Relaxed surfaces of TaNiB (Pnma)

Miller indices refer to the conventional cell with roughly a = 6.0 Å, b = 3.2 Å, c = 6.8 Å. A slab's termination, or an adsorbate's site, needn't be the most stable one. Unless it was free, the lattice is the bulk crystal's, which may come from another functional.

A (210) slab (20 B, 20 Ni and 20 Ta atoms), relaxed in r2SCAN:
60
Lattice="6.7563 0 0 0 8.8105 0 0 0 24.8328" pbc="T T F"
B 0.853 0.343 7.578
B 2.525 4.748 7.578
Ta 2.131 2.475 7.723
Ta 1.247 6.881 7.723
Ni 2.93 0.012 8.05
Ni 0.448 4.417 8.05
Ni 6.38 2.006 8.156
Ni 3.755 6.411 8.156
B 4.263 1.616 8.428
Ta 4.569 3.969 8.446
B 5.872 6.021 8.428
Ta 5.565 8.374 8.446
B 0.848 2.884 9.646
B 2.53 7.289 9.646
Ta 1.204 0.519 9.865
Ta 2.174 4.924 9.865
Ni 3.003 2.396 10.139
Ni 0.376 6.801 10.139
Ni 3.772 0.07 10.33
Ni 6.362 4.475 10.33
Ta 5.529 1.985 10.636
Ta 4.606 6.391 10.636
B 4.231 4.033 10.79
B 5.904 8.438 10.79
B 2.543 0.932 11.838
B 0.835 5.337 11.838
Ta 1.208 2.985 11.999
Ta 2.17 7.39 11.999
Ni 0.373 0.477 12.348
Ni 3.005 4.882 12.348
Ni 3.751 2.555 12.485
Ni 6.383 6.96 12.485
Ta 4.586 0.047 12.834
Ta 5.548 4.453 12.834
B 5.921 2.1 12.994
B 4.213 6.505 12.994
B 2.525 3.404 14.043
B 0.853 7.809 14.043
Ta 2.151 1.046 14.197
Ta 1.227 5.452 14.197
Ni 0.394 2.962 14.503
Ni 2.984 7.367 14.503
Ni 6.381 0.636 14.693
Ni 3.754 5.041 14.693
Ta 4.582 2.513 14.968
Ta 5.552 6.918 14.968
B 4.226 0.148 15.187
B 5.909 4.554 15.187
B 0.884 1.416 16.405
Ta 2.187 3.469 16.387
B 2.494 5.822 16.405
Ta 1.191 7.874 16.387
Ni 3.002 1.026 16.677
Ni 0.377 5.431 16.677
Ni 6.309 3.02 16.782
Ni 3.826 7.426 16.782
Ta 5.509 0.557 17.11
Ta 4.625 4.962 17.11
B 4.231 2.689 17.254
B 5.903 7.094 17.254

A (112) slab (20 B, 20 Ni and 20 Ta atoms), relaxed in r2SCAN:
60
Lattice="6.6979 0 0 3.2609 8.8711 0 0 0 24.8705" pbc="T T F"
B 5.711 3.987 7.63
Ni 7.011 5.681 7.641
B 1.733 1.734 7.722
Ta 3.534 3.317 7.844
Ta 8.692 7.619 7.961
Ni 3.528 0.759 8.083
Ni 4.541 8.667 8.067
Ta 6.031 1.674 8.235
Ta 4.615 5.981 8.397
Ni 7.727 3.573 8.497
B 2.349 5.353 8.521
B 6.445 7.601 8.481
B 4.201 2.144 9.733
Ni 5.514 3.816 9.684
B 3.273 8.723 9.685
Ta 1.882 1.447 10.012
Ta 7.178 5.78 10.078
Ni 2.957 6.724 10.247
Ni 5.214 7.717 10.23
Ta 7.685 8.648 10.398
Ta 2.979 4.118 10.524
B 7.405 3.471 10.736
Ni 6.112 1.757 10.838
B 4.869 5.679 10.766
Ni 3.863 1.954 11.82
B 2.56 0.261 11.93
B 8.341 6.919 11.924
Ta 3.519 8.46 12.137
Ta 5.534 3.923 12.271
Ni 8.02 4.879 12.432
Ni 3.57 5.855 12.439
Ta 6.055 6.811 12.6
Ta 1.372 2.274 12.733
B 5.768 1.601 12.94
B 3.248 3.814 12.946
Ni 7.726 8.78 13.05
Ni 2.216 0.105 14.033
B 6.72 5.055 14.105
B 4.184 7.263 14.135
Ta 8.61 6.616 14.346
Ta 3.904 2.086 14.472
Ni 6.375 3.017 14.64
Ni 1.934 4.01 14.623
Ta 4.411 4.954 14.792
Ta 6.447 0.416 14.859
B 7.388 8.59 15.137
B 1.618 2.01 15.185
Ni 6.075 6.917 15.186
B 2.543 5.381 16.35
B 5.144 3.133 16.389
Ni 3.862 7.161 16.374
Ta 6.975 4.752 16.474
Ta 2.297 0.189 16.636
Ni 4.801 1.103 16.787
Ni 7.048 2.067 16.803
Ta 2.897 3.115 16.909
Ta 8.055 7.417 17.026
B 6.596 0.129 17.148
Ni 4.579 5.053 17.229
B 5.879 6.747 17.241

A (101) slab (12 B, 12 Ni and 12 Ta atoms), relaxed in r2SCAN:
36
Lattice="3.3047 0 0 0 8.9213 0 0 0 27.3939" pbc="T T F"
Ni 0.826 7.907 7.557
B 2.478 4.03 7.804
Ni 0.826 2.858 8.012
Ta 2.478 0.795 8.385
Ta 0.826 5.465 8.54
B 2.478 7.288 8.664
B 0.826 1.599 9.857
Ta 2.478 3.414 9.986
Ta 0.826 8.121 10.202
Ni 2.478 6.117 10.581
B 0.826 4.847 10.957
Ni 2.478 1.06 11.131
Ni 0.826 2.728 11.873
B 2.478 7.903 11.992
Ni 0.826 6.61 12.354
Ta 2.478 4.613 12.774
Ta 0.826 0.37 13.041
B 2.478 2.174 13.101
B 0.826 5.435 14.293
Ta 2.478 7.239 14.353
Ta 0.826 2.997 14.62
Ni 2.478 0.999 15.04
B 0.826 8.627 15.402
Ni 2.478 4.881 15.521
Ni 0.826 6.549 16.263
B 2.478 2.762 16.437
Ni 0.826 1.492 16.813
Ta 2.478 8.409 17.192
Ta 0.826 4.195 17.408
B 2.478 6.01 17.537
B 0.826 0.322 18.73
Ta 2.478 2.144 18.853
Ta 0.826 6.814 19.008
Ni 2.478 4.751 19.382
B 0.826 3.579 19.59
Ni 2.478 8.624 19.837
